Relaxed structures from a DFT study of Hacac adsorbed on Ir(111)

They can include metastable forms and reference structures, such as a clean host or a free molecule. Learned potentials proposed many of the starting structures, and made any amorphous part.

A slab (C5H8Ir96O2), relaxed in rev-vdW-DF2 with the first 64 atoms held:
111
Lattice="10.9144 0 0 -5.4572 9.4522 0 0 0 30" pbc="T T F"
Ir 1.364 0.788 6
Ir 4.093 0.788 6
Ir 6.822 0.788 6
Ir 9.55 0.788 6
Ir 0 3.151 6
Ir 2.729 3.151 6
Ir 5.457 3.151 6
Ir 8.186 3.151 6
Ir -1.364 5.514 6
Ir 1.364 5.514 6
Ir 4.093 5.514 6
Ir 6.822 5.514 6
Ir -2.729 7.877 6
Ir 0 7.877 6
Ir 2.729 7.877 6
Ir 5.457 7.877 6
Ir 0 0 8.228
Ir 2.729 0 8.228
Ir 5.457 0 8.228
Ir 8.186 0 8.228
Ir -1.364 2.363 8.228
Ir 1.364 2.363 8.228
Ir 4.093 2.363 8.228
Ir 6.822 2.363 8.228
Ir -2.729 4.726 8.228
Ir 0 4.726 8.228
Ir 2.729 4.726 8.228
Ir 5.457 4.726 8.228
Ir -4.093 7.089 8.228
Ir -1.364 7.089 8.228
Ir 1.364 7.089 8.228
Ir 4.093 7.089 8.228
Ir 0 1.575 10.456
Ir 2.729 1.575 10.456
Ir 5.457 1.575 10.456
Ir 8.186 1.575 10.456
Ir -1.364 3.938 10.456
Ir 1.364 3.938 10.456
Ir 4.093 3.938 10.456
Ir 6.822 3.938 10.456
Ir -2.729 6.301 10.456
Ir 0 6.301 10.456
Ir 2.729 6.301 10.456
Ir 5.457 6.301 10.456
Ir -4.093 8.665 10.456
Ir -1.364 8.665 10.456
Ir 1.364 8.665 10.456
Ir 4.093 8.665 10.456
Ir 1.364 0.788 12.684
Ir 4.093 0.788 12.684
Ir 6.822 0.788 12.684
Ir 9.55 0.788 12.684
Ir 0 3.151 12.684
Ir 2.729 3.151 12.684
Ir 5.457 3.151 12.684
Ir 8.186 3.151 12.684
Ir -1.364 5.514 12.684
Ir 1.364 5.514 12.684
Ir 4.093 5.514 12.684
Ir 6.822 5.514 12.684
Ir -2.729 7.877 12.684
Ir 0 7.877 12.684
Ir 2.729 7.877 12.684
Ir 5.457 7.877 12.684
Ir 8.19 0.001 14.901
Ir 1.371 2.36 14.895
Ir 4.105 2.365 14.908
Ir 6.827 2.382 14.905
Ir 9.548 2.364 14.896
Ir -0.001 4.721 14.902
Ir 2.755 4.713 14.934
Ir 5.472 4.733 14.918
Ir 8.177 4.729 14.927
Ir -1.377 7.071 14.922
Ir 1.375 7.082 14.897
Ir 4.109 7.079 14.916
Ir 6.824 7.074 14.919
Ir -2.725 9.44 14.892
Ir 0.009 9.446 14.876
Ir 5.457 9.447 14.889
Ir 5.48 1.526 17.061
Ir 0.01 1.571 17.08
Ir 2.731 1.552 17.079
Ir 8.197 1.566 17.082
Ir -1.348 3.909 17.084
Ir 1.352 3.927 17.082
Ir 4.063 3.919 17.103
Ir -2.677 6.29 17.132
Ir 0.034 6.294 17.076
Ir 2.726 6.308 17.078
Ir -4.09 8.7 17.061
Ir -1.345 8.671 17.067
Ir 1.371 8.656 17.077
Ir 4.096 8.678 17.078
Ir 6.805 3.916 17.19
Ir 5.461 6.33 17.172
C 6.095 4.296 19.147
O 4.721 3.737 19.245
C 5.807 5.796 19.228
O -2.836 6.562 19.232
H 4.808 2.752 19.278
C 6.908 6.622 19.713
H 4.888 5.982 19.803
H 7.008 2.607 20.147
H 7.957 4.101 20.221
C 6.936 3.699 20.26
H 5.836 8.235 20.581
C -4.241 7.57 20.847
H -3.344 8.167 21.048
H 6.489 3.931 21.245
H 6.371 7.015 21.75

A slab (C5H8Ir96O2), relaxed in rev-vdW-DF2 with the first 64 atoms held:
111
Lattice="10.9144 0 0 -5.4572 9.4522 0 0 0 30" pbc="T T F"
Ir 1.364 0.788 6
Ir 4.093 0.788 6
Ir 6.822 0.788 6
Ir 9.55 0.788 6
Ir 0 3.151 6
Ir 2.729 3.151 6
Ir 5.457 3.151 6
Ir 8.186 3.151 6
Ir -1.364 5.514 6
Ir 1.364 5.514 6
Ir 4.093 5.514 6
Ir 6.822 5.514 6
Ir -2.729 7.877 6
Ir 0 7.877 6
Ir 2.729 7.877 6
Ir 5.457 7.877 6
Ir 0 0 8.228
Ir 2.729 0 8.228
Ir 5.457 0 8.228
Ir 8.186 0 8.228
Ir -1.364 2.363 8.228
Ir 1.364 2.363 8.228
Ir 4.093 2.363 8.228
Ir 6.822 2.363 8.228
Ir -2.729 4.726 8.228
Ir 0 4.726 8.228
Ir 2.729 4.726 8.228
Ir 5.457 4.726 8.228
Ir -4.093 7.089 8.228
Ir -1.364 7.089 8.228
Ir 1.364 7.089 8.228
Ir 4.093 7.089 8.228
Ir 0 1.575 10.456
Ir 2.729 1.575 10.456
Ir 5.457 1.575 10.456
Ir 8.186 1.575 10.456
Ir -1.364 3.938 10.456
Ir 1.364 3.938 10.456
Ir 4.093 3.938 10.456
Ir 6.822 3.938 10.456
Ir -2.729 6.301 10.456
Ir 0 6.301 10.456
Ir 2.729 6.301 10.456
Ir 5.457 6.301 10.456
Ir -4.093 8.665 10.456
Ir -1.364 8.665 10.456
Ir 1.364 8.665 10.456
Ir 4.093 8.665 10.456
Ir 1.364 0.788 12.684
Ir 4.093 0.788 12.684
Ir 6.822 0.788 12.684
Ir 9.55 0.788 12.684
Ir 0 3.151 12.684
Ir 2.729 3.151 12.684
Ir 5.457 3.151 12.684
Ir 8.186 3.151 12.684
Ir -1.364 5.514 12.684
Ir 1.364 5.514 12.684
Ir 4.093 5.514 12.684
Ir 6.822 5.514 12.684
Ir -2.729 7.877 12.684
Ir 0 7.877 12.684
Ir 2.729 7.877 12.684
Ir 5.457 7.877 12.684
Ir 8.19 0 14.901
Ir 1.371 2.36 14.896
Ir 4.105 2.365 14.908
Ir 6.827 2.382 14.905
Ir 9.548 2.364 14.896
Ir -0.001 4.721 14.902
Ir 2.756 4.713 14.934
Ir 5.472 4.733 14.918
Ir 8.177 4.729 14.926
Ir -1.377 7.071 14.922
Ir 1.375 7.082 14.897
Ir 4.109 7.079 14.916
Ir 6.824 7.074 14.919
Ir -2.725 9.44 14.892
Ir 0.009 9.445 14.876
Ir 5.457 9.447 14.889
Ir 5.48 1.526 17.061
Ir 0.01 1.571 17.08
Ir 2.731 1.552 17.079
Ir 8.197 1.566 17.082
Ir -1.348 3.909 17.083
Ir 1.352 3.927 17.082
Ir 4.063 3.919 17.104
Ir -2.677 6.29 17.132
Ir 0.034 6.294 17.076
Ir 2.726 6.308 17.078
Ir -4.09 8.7 17.061
Ir -1.345 8.671 17.067
Ir 1.371 8.656 17.077
Ir 4.096 8.678 17.078
Ir 6.805 3.916 17.19
Ir 5.461 6.33 17.172
C 6.096 4.295 19.147
O 4.722 3.736 19.246
C 5.807 5.795 19.229
O -2.837 6.561 19.232
H 4.809 2.751 19.278
C 6.906 6.625 19.71
H 4.888 5.98 19.804
H 7.011 2.607 20.147
H 7.958 4.103 20.22
C 6.938 3.699 20.26
H 5.804 8.213 20.592
C -4.244 7.578 20.839
H -3.361 8.203 21.012
H 6.491 3.932 21.245
H 6.411 7.022 21.754

A slab (C5H8Ir96O2), relaxed in rev-vdW-DF2 with the first 64 atoms held:
111
Lattice="10.9144 0 0 -5.4572 9.4522 0 0 0 30" pbc="T T F"
Ir 1.364 0.788 6
Ir 4.093 0.788 6
Ir 6.822 0.788 6
Ir 9.55 0.788 6
Ir 0 3.151 6
Ir 2.729 3.151 6
Ir 5.457 3.151 6
Ir 8.186 3.151 6
Ir -1.364 5.514 6
Ir 1.364 5.514 6
Ir 4.093 5.514 6
Ir 6.822 5.514 6
Ir -2.729 7.877 6
Ir 0 7.877 6
Ir 2.729 7.877 6
Ir 5.457 7.877 6
Ir 0 0 8.228
Ir 2.729 0 8.228
Ir 5.457 0 8.228
Ir 8.186 0 8.228
Ir -1.364 2.363 8.228
Ir 1.364 2.363 8.228
Ir 4.093 2.363 8.228
Ir 6.822 2.363 8.228
Ir -2.729 4.726 8.228
Ir 0 4.726 8.228
Ir 2.729 4.726 8.228
Ir 5.457 4.726 8.228
Ir -4.093 7.089 8.228
Ir -1.364 7.089 8.228
Ir 1.364 7.089 8.228
Ir 4.093 7.089 8.228
Ir 0 1.575 10.456
Ir 2.729 1.575 10.456
Ir 5.457 1.575 10.456
Ir 8.186 1.575 10.456
Ir -1.364 3.938 10.456
Ir 1.364 3.938 10.456
Ir 4.093 3.938 10.456
Ir 6.822 3.938 10.456
Ir -2.729 6.301 10.456
Ir 0 6.301 10.456
Ir 2.729 6.301 10.456
Ir 5.457 6.301 10.456
Ir -4.093 8.665 10.456
Ir -1.364 8.665 10.456
Ir 1.364 8.665 10.456
Ir 4.093 8.665 10.456
Ir 1.364 0.788 12.684
Ir 4.093 0.788 12.684
Ir 6.822 0.788 12.684
Ir 9.55 0.788 12.684
Ir 0 3.151 12.684
Ir 2.729 3.151 12.684
Ir 5.457 3.151 12.684
Ir 8.186 3.151 12.684
Ir -1.364 5.514 12.684
Ir 1.364 5.514 12.684
Ir 4.093 5.514 12.684
Ir 6.822 5.514 12.684
Ir -2.729 7.877 12.684
Ir 0 7.877 12.684
Ir 2.729 7.877 12.684
Ir 5.457 7.877 12.684
Ir 5.466 0.012 14.893
Ir 8.193 -0.001 14.902
Ir -1.361 2.36 14.898
Ir 1.373 2.361 14.892
Ir 4.103 2.381 14.927
Ir 6.823 2.389 14.933
Ir 0.004 4.727 14.897
Ir 2.744 4.721 14.911
Ir 5.453 4.728 14.921
Ir 8.174 4.716 14.913
Ir -1.367 7.085 14.891
Ir 1.377 7.088 14.897
Ir 4.105 7.076 14.9
Ir 6.815 7.072 14.908
Ir -5.452 9.442 14.898
Ir -2.724 9.449 14.899
Ir 2.726 1.544 17.075
Ir 5.472 1.547 17.077
Ir 8.214 1.547 17.082
Ir 0.011 1.563 17.08
Ir -1.326 3.929 17.075
Ir 1.353 3.926 17.073
Ir 6.875 3.931 17.131
Ir -2.68 6.318 17.062
Ir 0.013 6.303 17.077
Ir 2.713 6.321 17.06
Ir -4.083 8.66 17.083
Ir -1.346 8.664 17.079
Ir 1.374 8.663 17.08
Ir 4.115 8.652 17.083
Ir 4.047 3.924 17.194
Ir 5.49 6.287 17.196
O 6.7 4.468 19.116
C 5.637 5.404 19.16
C 4.322 4.665 19.258
H 3.46 5.302 19.493
H 6.112 3.242 19.78
C 4.244 3.368 19.861
H 2.096 3.349 20.015
H 2.88 1.737 20.105
O 5.317 2.664 20.126
H 6.828 6.964 20.062
C 5.88 6.439 20.242
H 5.066 7.177 20.267
C 2.97 2.798 20.383
H 5.936 5.935 21.225
H 3.004 2.85 21.485

A slab (C5H8Ir96O2), relaxed in rev-vdW-DF2 with the first 64 atoms held:
111
Lattice="10.9144 0 0 -5.4572 9.4522 0 0 0 30" pbc="T T F"
Ir 1.364 0.788 6
Ir 4.093 0.788 6
Ir 6.822 0.788 6
Ir 9.55 0.788 6
Ir 0 3.151 6
Ir 2.729 3.151 6
Ir 5.457 3.151 6
Ir 8.186 3.151 6
Ir -1.364 5.514 6
Ir 1.364 5.514 6
Ir 4.093 5.514 6
Ir 6.822 5.514 6
Ir -2.729 7.877 6
Ir 0 7.877 6
Ir 2.729 7.877 6
Ir 5.457 7.877 6
Ir 0 0 8.228
Ir 2.729 0 8.228
Ir 5.457 0 8.228
Ir 8.186 0 8.228
Ir -1.364 2.363 8.228
Ir 1.364 2.363 8.228
Ir 4.093 2.363 8.228
Ir 6.822 2.363 8.228
Ir -2.729 4.726 8.228
Ir 0 4.726 8.228
Ir 2.729 4.726 8.228
Ir 5.457 4.726 8.228
Ir -4.093 7.089 8.228
Ir -1.364 7.089 8.228
Ir 1.364 7.089 8.228
Ir 4.093 7.089 8.228
Ir 0 1.575 10.456
Ir 2.729 1.575 10.456
Ir 5.457 1.575 10.456
Ir 8.186 1.575 10.456
Ir -1.364 3.938 10.456
Ir 1.364 3.938 10.456
Ir 4.093 3.938 10.456
Ir 6.822 3.938 10.456
Ir -2.729 6.301 10.456
Ir 0 6.301 10.456
Ir 2.729 6.301 10.456
Ir 5.457 6.301 10.456
Ir -4.093 8.665 10.456
Ir -1.364 8.665 10.456
Ir 1.364 8.665 10.456
Ir 4.093 8.665 10.456
Ir 1.364 0.788 12.684
Ir 4.093 0.788 12.684
Ir 6.822 0.788 12.684
Ir 9.55 0.788 12.684
Ir 0 3.151 12.684
Ir 2.729 3.151 12.684
Ir 5.457 3.151 12.684
Ir 8.186 3.151 12.684
Ir -1.364 5.514 12.684
Ir 1.364 5.514 12.684
Ir 4.093 5.514 12.684
Ir 6.822 5.514 12.684
Ir -2.729 7.877 12.684
Ir 0 7.877 12.684
Ir 2.729 7.877 12.684
Ir 5.457 7.877 12.684
Ir 0.025 0.003 14.945
Ir 2.729 0.007 14.919
Ir 5.456 -0.001 14.897
Ir 8.197 -0.001 14.901
Ir 4.084 2.349 14.908
Ir -1.342 2.35 14.934
Ir 1.377 2.355 14.903
Ir 6.821 2.358 14.9
Ir 0.004 4.722 14.896
Ir 2.736 4.718 14.894
Ir 5.459 4.719 14.897
Ir 8.185 4.721 14.892
Ir -4.086 7.098 14.913
Ir -1.365 7.091 14.895
Ir 1.37 7.087 14.897
Ir 4.104 7.092 14.896
Ir -0.014 1.6 17.119
Ir 5.46 1.567 17.081
Ir 8.169 1.568 17.082
Ir 4.097 3.931 17.081
Ir 6.826 3.931 17.078
Ir -1.366 3.95 17.076
Ir 1.379 3.973 17.065
Ir -2.71 6.275 17.071
Ir 0.01 6.295 17.08
Ir 2.744 6.297 17.08
Ir 5.454 6.278 17.076
Ir -1.311 8.644 17.067
Ir 4.08 8.643 17.082
Ir 1.381 8.658 17.083
Ir 2.716 1.568 17.206
Ir -4.062 8.615 17.17
C 1.932 1.178 19.158
O 0.556 1.687 19.165
C -3.606 9.121 19.233
H -2.633 8.671 19.478
H -0.003 0.944 19.704
H -3.704 6.573 20.028
C -4.695 8.505 20.014
H 2.719 2.951 20.116
H 3.759 1.507 20.26
C 2.719 1.862 20.259
O 5.181 9.145 20.316
H 5.443 6.539 20.36
C 6.377 7.098 20.513
H 2.262 1.633 21.24
H 6.561 7.147 21.6

A slab (C5H8Ir96O2), relaxed in rev-vdW-DF2 with the first 64 atoms held:
111
Lattice="10.9144 0 0 -5.4572 9.4522 0 0 0 30" pbc="T T F"
Ir 1.364 0.788 6
Ir 4.093 0.788 6
Ir 6.822 0.788 6
Ir 9.55 0.788 6
Ir 0 3.151 6
Ir 2.729 3.151 6
Ir 5.457 3.151 6
Ir 8.186 3.151 6
Ir -1.364 5.514 6
Ir 1.364 5.514 6
Ir 4.093 5.514 6
Ir 6.822 5.514 6
Ir -2.729 7.877 6
Ir 0 7.877 6
Ir 2.729 7.877 6
Ir 5.457 7.877 6
Ir 0 0 8.228
Ir 2.729 0 8.228
Ir 5.457 0 8.228
Ir 8.186 0 8.228
Ir -1.364 2.363 8.228
Ir 1.364 2.363 8.228
Ir 4.093 2.363 8.228
Ir 6.822 2.363 8.228
Ir -2.729 4.726 8.228
Ir 0 4.726 8.228
Ir 2.729 4.726 8.228
Ir 5.457 4.726 8.228
Ir -4.093 7.089 8.228
Ir -1.364 7.089 8.228
Ir 1.364 7.089 8.228
Ir 4.093 7.089 8.228
Ir 0 1.575 10.456
Ir 2.729 1.575 10.456
Ir 5.457 1.575 10.456
Ir 8.186 1.575 10.456
Ir -1.364 3.938 10.456
Ir 1.364 3.938 10.456
Ir 4.093 3.938 10.456
Ir 6.822 3.938 10.456
Ir -2.729 6.301 10.456
Ir 0 6.301 10.456
Ir 2.729 6.301 10.456
Ir 5.457 6.301 10.456
Ir -4.093 8.665 10.456
Ir -1.364 8.665 10.456
Ir 1.364 8.665 10.456
Ir 4.093 8.665 10.456
Ir 1.364 0.788 12.684
Ir 4.093 0.788 12.684
Ir 6.822 0.788 12.684
Ir 9.55 0.788 12.684
Ir 0 3.151 12.684
Ir 2.729 3.151 12.684
Ir 5.457 3.151 12.684
Ir 8.186 3.151 12.684
Ir -1.364 5.514 12.684
Ir 1.364 5.514 12.684
Ir 4.093 5.514 12.684
Ir 6.822 5.514 12.684
Ir -2.729 7.877 12.684
Ir 0 7.877 12.684
Ir 2.729 7.877 12.684
Ir 5.457 7.877 12.684
Ir 5.467 0.038 14.937
Ir -1.362 2.358 14.891
Ir 1.37 2.36 14.884
Ir 4.098 2.38 14.918
Ir 6.816 2.384 14.938
Ir 0.006 4.731 14.887
Ir 2.747 4.718 14.91
Ir 5.45 4.721 14.921
Ir 8.177 4.716 14.9
Ir -1.362 7.091 14.884
Ir 1.378 7.091 14.899
Ir 4.106 7.071 14.901
Ir 6.809 7.068 14.91
Ir -2.725 9.447 14.898
Ir 2.735 9.449 14.902
Ir 5.46 9.436 14.895
Ir 2.7 1.524 17.056
Ir 8.23 1.54 17.078
Ir 0.006 1.558 17.072
Ir 5.471 1.556 17.136
Ir -1.317 3.929 17.067
Ir 1.342 3.928 17.063
Ir 6.912 3.949 17.088
Ir -2.672 6.318 17.057
Ir 0.013 6.303 17.073
Ir 2.716 6.314 17.065
Ir -4.09 8.646 17.081
Ir 4.117 8.642 17.085
Ir -1.35 8.653 17.078
Ir 1.384 8.653 17.084
Ir 5.507 6.269 17.22
Ir 4.012 3.916 17.252
O 6.77 4.374 19.09
C 5.742 5.328 19.184
C 4.202 3.225 19.311
C 4.416 4.652 19.26
O 5.298 2.331 19.369
H 6.107 2.958 19.384
H 2.763 1.65 19.669
H 3.598 5.264 19.656
H 2.136 3.303 19.936
C 3.018 2.658 20.041
H -3.927 6.856 20.055
C 6.033 6.354 20.261
H 5.238 7.11 20.312
H 3.282 2.561 21.11
H 6.108 5.842 21.238

A slab (C5H8Ir96O2), relaxed in rev-vdW-DF2 with the first 64 atoms held:
111
Lattice="10.9144 0 0 -5.4572 9.4522 0 0 0 30" pbc="T T F"
Ir 1.364 0.788 6
Ir 4.093 0.788 6
Ir 6.822 0.788 6
Ir 9.55 0.788 6
Ir 0 3.151 6
Ir 2.729 3.151 6
Ir 5.457 3.151 6
Ir 8.186 3.151 6
Ir -1.364 5.514 6
Ir 1.364 5.514 6
Ir 4.093 5.514 6
Ir 6.822 5.514 6
Ir -2.729 7.877 6
Ir 0 7.877 6
Ir 2.729 7.877 6
Ir 5.457 7.877 6
Ir 0 0 8.228
Ir 2.729 0 8.228
Ir 5.457 0 8.228
Ir 8.186 0 8.228
Ir -1.364 2.363 8.228
Ir 1.364 2.363 8.228
Ir 4.093 2.363 8.228
Ir 6.822 2.363 8.228
Ir -2.729 4.726 8.228
Ir 0 4.726 8.228
Ir 2.729 4.726 8.228
Ir 5.457 4.726 8.228
Ir -4.093 7.089 8.228
Ir -1.364 7.089 8.228
Ir 1.364 7.089 8.228
Ir 4.093 7.089 8.228
Ir 0 1.575 10.456
Ir 2.729 1.575 10.456
Ir 5.457 1.575 10.456
Ir 8.186 1.575 10.456
Ir -1.364 3.938 10.456
Ir 1.364 3.938 10.456
Ir 4.093 3.938 10.456
Ir 6.822 3.938 10.456
Ir -2.729 6.301 10.456
Ir 0 6.301 10.456
Ir 2.729 6.301 10.456
Ir 5.457 6.301 10.456
Ir -4.093 8.665 10.456
Ir -1.364 8.665 10.456
Ir 1.364 8.665 10.456
Ir 4.093 8.665 10.456
Ir 1.364 0.788 12.684
Ir 4.093 0.788 12.684
Ir 6.822 0.788 12.684
Ir 9.55 0.788 12.684
Ir 0 3.151 12.684
Ir 2.729 3.151 12.684
Ir 5.457 3.151 12.684
Ir 8.186 3.151 12.684
Ir -1.364 5.514 12.684
Ir 1.364 5.514 12.684
Ir 4.093 5.514 12.684
Ir 6.822 5.514 12.684
Ir -2.729 7.877 12.684
Ir 0 7.877 12.684
Ir 2.729 7.877 12.684
Ir 5.457 7.877 12.684
Ir -1.36 2.366 14.901
Ir 1.369 2.36 14.894
Ir 4.105 2.367 14.892
Ir 6.832 2.382 14.919
Ir -0.002 4.727 14.895
Ir 2.733 4.73 14.889
Ir 5.471 4.731 14.918
Ir 8.18 4.734 14.928
Ir -1.378 7.073 14.905
Ir 1.366 7.084 14.902
Ir 4.11 7.08 14.918
Ir 6.821 7.072 14.918
Ir -5.433 9.435 14.934
Ir -2.727 9.442 14.904
Ir 0.006 9.443 14.883
Ir 2.741 9.446 14.896
Ir 8.21 1.549 17.075
Ir 0.005 1.592 17.084
Ir 2.751 1.588 17.072
Ir 5.461 1.554 17.066
Ir -1.33 3.939 17.084
Ir 1.373 3.933 17.08
Ir 4.065 3.918 17.06
Ir 6.859 3.896 17.128
Ir 0.011 6.295 17.082
Ir 2.716 6.292 17.08
Ir -4.079 8.704 17.099
Ir -1.313 8.671 17.057
Ir 1.378 8.662 17.077
Ir 4.088 8.664 17.081
Ir -2.724 6.33 17.201
Ir 5.43 6.28 17.172
C -3.427 6.746 19.149
O 6.555 3.878 19.23
C 6.051 6.219 19.23
O -3.571 8.237 19.195
C 5.906 4.849 19.717
H 5.401 6.891 19.82
H -4.326 8.481 19.774
H -2.301 5.269 20.247
H -1.527 6.871 20.161
C -2.488 6.352 20.272
H 3.978 4.958 20.604
C 4.976 4.562 20.855
H 4.91 3.483 21.038
H -2.926 6.616 21.255
H 5.314 5.084 21.764
